Relaxed surfaces of SnCl2F2 (I41/a)

Miller indices refer to the conventional cell with roughly a = 10.8 Å, c = 16.3 Å. A slab's termination, or an adsorbate's site, needn't be the most stable one. Unless it was free, the lattice is the bulk crystal's, which may come from another functional.

A (101) slab (32 Cl, 32 F and 16 Sn atoms), relaxed in r2SCAN with the first 46 atoms held:
80
Lattice="11.1817 0 0 -5.5909 9.7997 0 0 0 33.5451" pbc="T T F"
F 6.888 2.238 11.686
Cl -3.369 7.115 11.81
F 4.427 2.968 12.355
Cl -1.87 3.957 12.497
Cl 1.517 1.677 12.585
Cl 4.742 8.813 12.559
Cl 4.742 0.046 13.277
Sn 5.916 2.005 13.485
F 6.343 4.026 13.769
Cl 3.369 5.384 14.302
Cl 7.813 1.342 14.606
F 4.839 2.7 15.139
Sn 5.266 4.721 15.423
Cl 6.44 6.679 15.631
Cl -1.517 5.049 16.323
Cl 0.849 7.712 16.349
Cl 1.87 2.769 16.411
F 6.755 3.758 16.553
Cl -2.222 9.41 17.099
F 4.294 4.487 17.222
Cl 9.311 1.8 17.806
Sn 8.365 3.888 17.827
Cl 4.073 7.633 18.118
Sn -0.325 8.591 18.111
F 6.343 0.584 18.185
F 1.854 5.376 18.34
Sn 2.817 3.517 18.361
F 7.445 5.628 18.516
F 4.427 2.278 18.683
F -1.297 6.987 18.958
F 6.888 3.159 19.134
F 1.164 7.868 19.408
F -1.854 4.518 19.576
Sn 2.774 6.629 19.73
F 3.737 4.77 19.751
F -0.752 9.562 19.906
Sn 5.916 1.555 19.98
Cl 1.517 2.513 19.973
Sn -2.774 6.258 20.265
Cl -3.72 8.346 20.285
F 1.297 5.659 20.87
Cl 7.813 0.736 20.993
F -1.164 6.388 21.539
Cl 4.742 2.434 21.743
Cl 3.72 7.377 21.68
Cl 7.108 5.097 21.768
Cl 8.773 0.28 6.939
Cl 3.753 1.967 7.04
Cl 6.381 4.372 7.177
F 0.875 0.438 7.529
Cl 3.317 6.137 7.937
Cl -1.977 8.409 8.362
Sn 2.519 0.644 8.483
Cl -1.522 4.116 8.876
Sn 5.208 5.263 8.93
F 6.33 7.027 8.999
Sn 8.443 0.164 9.166
F 7.39 1.973 9.203
F 1.702 2.373 9.384
F 4.436 8.751 9.53
F 4.263 3.67 9.782
F -4.279 9.609 10.065
F 3.652 1.194 10.245
F 6.736 4.503 10.224
Cl 1.279 8.752 10.244
F 9.355 1.377 10.496
Sn 8.323 3.276 10.544
F 4.829 6.219 10.725
Sn 5.956 7.996 10.797
Sn 2.79 2.86 11.071
Cl 1.888 4.974 11.204
Cl -0.808 3.45 22.426
Sn 0.336 5.422 22.67
F 0.675 7.416 22.993
Cl -1.87 9.24 23.528
Cl 2.208 4.821 23.871
F -0.779 6.028 24.343
Sn -0.407 8.008 24.765
Cl 1.567 8.832 25.556
F -1.333 7.685 26.392

A (001) slab (32 Cl, 32 F and 16 Sn atoms), relaxed in r2SCAN:
80
Lattice="11.1817 0 0 0 11.1817 0 0 0 33.1434" pbc="T T F"
Cl 1.769 2.404 7.807
Cl 9.413 8.778 7.807
F 10.003 1.051 8.203
F 1.179 10.131 8.203
Cl 9.514 4.305 8.433
Cl 1.668 6.877 8.433
Sn 10.938 2.572 8.86
Sn 0.243 8.609 8.86
F 0.733 3.726 10.393
F 10.448 7.456 10.393
F 10.53 1.772 10.717
F 0.652 9.409 10.717
Cl 3.674 4.897 11.1
Cl 7.508 6.284 11.1
Cl 2.317 1.555 12.02
Cl 8.865 9.627 12.02
F 10.011 4.226 12.051
F 1.171 6.955 12.051
Sn 0.402 2.822 12.201
Sn 10.78 8.36 12.201
Sn 8.417 5.197 12.901
Sn 2.764 5.985 12.901
Cl 7.124 3.299 13.044
F 1.311 4.466 13.035
F 9.87 6.715 13.035
Cl 4.058 7.883 13.044
Cl 10.448 1.85 13.94
Cl 0.733 9.332 13.94
F 3.723 4.88 14.394
F 7.459 6.302 14.394
F 9.341 4.798 14.725
F 1.84 6.384 14.725
Cl 4.695 1.882 15.187
Cl 6.486 9.3 15.187
Cl 1.504 3.412 16.138
F 6.874 4.415 16.087
F 4.308 6.767 16.087
Cl 9.678 7.77 16.138
Sn 2.813 5.3 16.229
Sn 8.369 5.881 16.229
Sn 5.881 2.813 16.915
Sn 5.3 8.369 16.915
Cl 7.77 1.504 17.005
Cl 3.412 9.678 17.005
F 4.415 4.308 17.056
F 6.767 6.874 17.056
Cl 9.3 4.695 17.957
Cl 1.882 6.486 17.957
F 4.798 1.84 18.418
F 6.384 9.341 18.418
F 6.302 3.723 18.749
F 4.88 7.459 18.749
Cl 1.85 0.733 19.203
Cl 9.332 10.448 19.203
F 6.715 1.311 20.108
Cl 3.299 4.058 20.1
Cl 7.883 7.124 20.1
F 4.466 9.87 20.108
Sn 5.197 2.764 20.243
Sn 5.985 8.417 20.243
Sn 8.36 0.402 20.942
Sn 2.822 10.78 20.942
F 4.226 1.171 21.093
Cl 9.627 2.317 21.124
Cl 1.555 8.865 21.124
F 6.955 10.011 21.093
Cl 6.284 3.674 22.043
Cl 4.897 7.508 22.043
F 1.772 0.652 22.427
F 9.409 10.53 22.427
F 7.456 0.733 22.751
F 3.726 10.448 22.751
Sn 2.572 0.243 24.284
Sn 8.609 10.938 24.284
Cl 4.305 1.668 24.71
Cl 6.877 9.514 24.71
F 1.051 1.179 24.941
F 10.131 10.003 24.941
Cl 8.778 1.769 25.336
Cl 2.404 9.413 25.336

A (112) slab (32 Cl, 32 F and 16 Sn atoms), relaxed in r2SCAN with the first 46 atoms held:
80
Lattice="11.2824 0 0 0 15.8133 0 0 0 29.246" pbc="T T F"
Sn 9.702 1.732 11.737
Cl 10.879 11.362 11.656
Cl 8.232 13.783 11.75
Sn 10.515 13.622 11.891
F 10.613 15.719 12
Sn 4.551 5.685 12.219
F 1.199 13.97 12.488
Cl 8.748 6.597 12.572
Cl 11.047 3.231 12.832
Cl 7.22 9.937 12.78
F 6.095 4.733 13.247
F 5.688 7.127 13.222
Cl 3.733 10.551 13.187
Cl 8.05 1.309 13.282
Cl 0.737 8.629 13.637
Cl 4.564 1.923 13.689
Cl 3.035 5.263 13.898
F 10.584 13.703 13.981
Sn 7.233 6.175 14.25
F 1.17 11.954 14.47
Sn 1.269 14.052 14.578
Sn 2.082 10.128 14.732
Cl 3.552 13.89 14.719
Cl 0.905 0.498 14.813
F 9.492 10.017 15.093
Sn 7.401 10.098 15.06
F 7.512 8.001 15.157
Cl 7.173 12.358 15.428
Cl 8.352 4.675 15.576
F 5.658 6.166 15.644
F 5.526 9.647 15.778
F 3.105 8.686 15.852
F 0.717 10.12 16.331
F 3.137 11.081 16.258
F 0.585 13.6 16.466
Cl 9.174 15.091 16.534
Cl 10.353 7.408 16.681
F 8.033 9.75 17.017
Sn 10.124 9.668 17.049
F 10.014 11.766 16.953
Cl 5.338 3.455 17.296
Cl 2.691 5.876 17.39
Sn 4.161 9.638 17.377
Sn 4.974 5.715 17.531
F 5.072 7.813 17.64
Sn 10.293 13.592 17.859
Cl 9.471 3.095 7.72
Cl 1.644 0.544 7.898
Cl 6.444 1.083 7.864
Sn 7.69 2.566 9.114
F 6.684 4.196 9.145
Cl 1.53 4.393 9.17
Sn 1.727 2.153 9.473
F 3.82 2.182 9.495
F 8.694 0.971 10.128
F 11.102 14.066 10.114
F 11.167 1.791 10.195
Cl 4.459 6.897 10.326
F 6.331 2.136 10.789
F 8.744 3.308 10.77
Cl 4.462 15.279 10.936
F 4.344 3.881 11.337
Sn 4.492 1.706 11.408
F 2.326 1.815 11.367
F 6.882 6.061 18.172
Cl 5.578 11.019 18.535
Cl 3.443 14.002 18.592
Cl 2.503 9.233 18.918
F 0.563 12.708 18.869
F 0.108 15.084 18.857
Cl 10.352 9.851 19.323
F 4.98 5.73 19.628
Cl 8.838 13.205 19.605
Sn 1.628 14.234 19.951
Cl 8.508 4.35 20.131
Sn 6.902 5.954 20.335
Cl 7.348 8.183 20.466
F 1.849 0.147 20.714
Cl 1.311 12.978 21.829
F 6.176 5.533 22.038

A (112) slab (48 Cl, 48 F and 24 Sn atoms), relaxed in r2SCAN with the first 46 atoms held:
120
Lattice="11.2824 0 0 0 15.8133 0 0 0 34.8863" pbc="T T F"
Sn 7.233 6.175 14.25
F 1.17 11.954 14.47
Sn 1.269 14.052 14.578
Sn 2.082 10.128 14.732
Cl 3.552 13.89 14.719
Cl 0.905 0.498 14.813
F 9.492 10.017 15.093
Sn 7.401 10.098 15.06
F 7.512 8.001 15.157
Cl 7.173 12.358 15.428
Cl 8.352 4.675 15.576
F 5.658 6.166 15.644
F 5.526 9.647 15.778
F 3.105 8.686 15.852
F 0.717 10.12 16.331
F 3.137 11.081 16.258
F 0.585 13.6 16.466
Cl 9.174 15.091 16.534
Cl 10.353 7.408 16.681
F 8.033 9.75 17.017
Sn 10.124 9.668 17.049
F 10.014 11.766 16.953
Cl 5.338 3.455 17.296
Cl 2.691 5.876 17.39
Sn 4.161 9.638 17.377
Sn 4.974 5.715 17.531
F 5.072 7.813 17.64
Sn 10.293 13.592 17.859
F 6.941 6.064 18.129
Cl 3.207 14.504 18.212
Cl 1.679 2.03 18.421
Cl 5.506 11.138 18.472
Cl 9.475 2.644 18.827
Cl 2.509 9.216 18.923
F 0.554 12.639 18.887
F 0.147 15.034 18.863
Cl 6.478 0.722 19.277
Cl 10.305 9.83 19.329
Cl 8.777 13.169 19.538
F 5.043 5.796 19.621
Sn 1.692 14.081 19.891
F 6.912 4.047 20.11
Sn 7.011 6.145 20.219
Sn 7.823 2.221 20.373
Cl 9.293 5.984 20.359
Cl 6.647 8.405 20.454
Cl 1.071 0.872 8.042
Cl 6.223 2.548 8.311
Cl 8.982 4.632 9.141
Cl 1.497 4.511 9.487
F 3.496 1.995 9.772
Sn 1.432 2.264 9.782
Sn 7.373 3.319 10.145
F 0.055 14.519 10.088
Cl 4.02 6.918 10.407
F 8.474 1.569 10.562
F 10.873 2.217 10.586
F 6.17 4.857 10.811
Cl 4.432 15.242 11.183
F 6.04 2.222 11.33
Cl 11.111 11.537 11.49
F 1.989 1.658 11.63
F 3.903 3.697 11.587
Cl 8.363 13.899 11.557
Sn 4.135 1.623 11.746
Sn 10.666 13.796 11.729
F 8.325 3.557 11.934
Sn 4.643 5.553 12.136
F 10.569 0.133 12.162
Sn 9.583 1.874 12.301
F 1.317 14.121 12.505
Cl 8.739 6.609 12.563
Cl 7.222 9.935 12.781
F 5.76 7.054 13.091
Cl 3.746 10.521 13.193
Cl 11.029 3.309 13.369
F 6.028 4.659 13.371
Cl 0.704 8.67 13.62
Cl 2.979 5.658 13.721
Cl 8.027 1.06 13.778
F 10.636 13.733 13.873
Cl 4.22 1.837 14.017
F 3.935 2.128 20.734
Sn 1.84 2.178 20.707
F 1.975 0.089 20.804
Cl 1.55 4.427 21.098
Cl 2.813 12.597 21.23
F 0.107 14.052 21.275
F 11.256 1.687 21.43
F 8.823 0.755 21.48
F 8.904 3.147 21.906
F 6.45 2.243 21.962
F 6.33 5.727 22.103
Cl 3.58 7.151 22.129
Cl 4.817 15.343 22.359
F 4.442 3.893 22.583
F 2.492 1.844 22.661
Sn 4.579 1.794 22.689
Cl 11.075 11.287 22.944
Sn 9.881 1.672 23.022
Cl 8.4 13.718 22.96
Sn 10.679 13.548 23.138
F 10.753 15.654 23.312
Sn 4.73 5.712 23.492
F 1.295 13.908 23.808
Cl 0.018 3.033 24.204
Cl 9.182 6.043 24.208
F 5.834 7.233 24.433
Cl 8.193 1.292 24.538
F 6.287 4.854 24.506
Cl 4.794 2.018 24.961
F 10.657 13.573 25.242
Cl 3.283 5.364 25.25
Sn 7.368 6.417 25.535
Cl 2.819 12.129 25.812
Sn 1.283 13.806 25.968
Cl 1.837 0.2 26.067
F 7.654 8.181 26.179
Cl 6.971 5.29 27.476
F 0.53 13.469 27.68
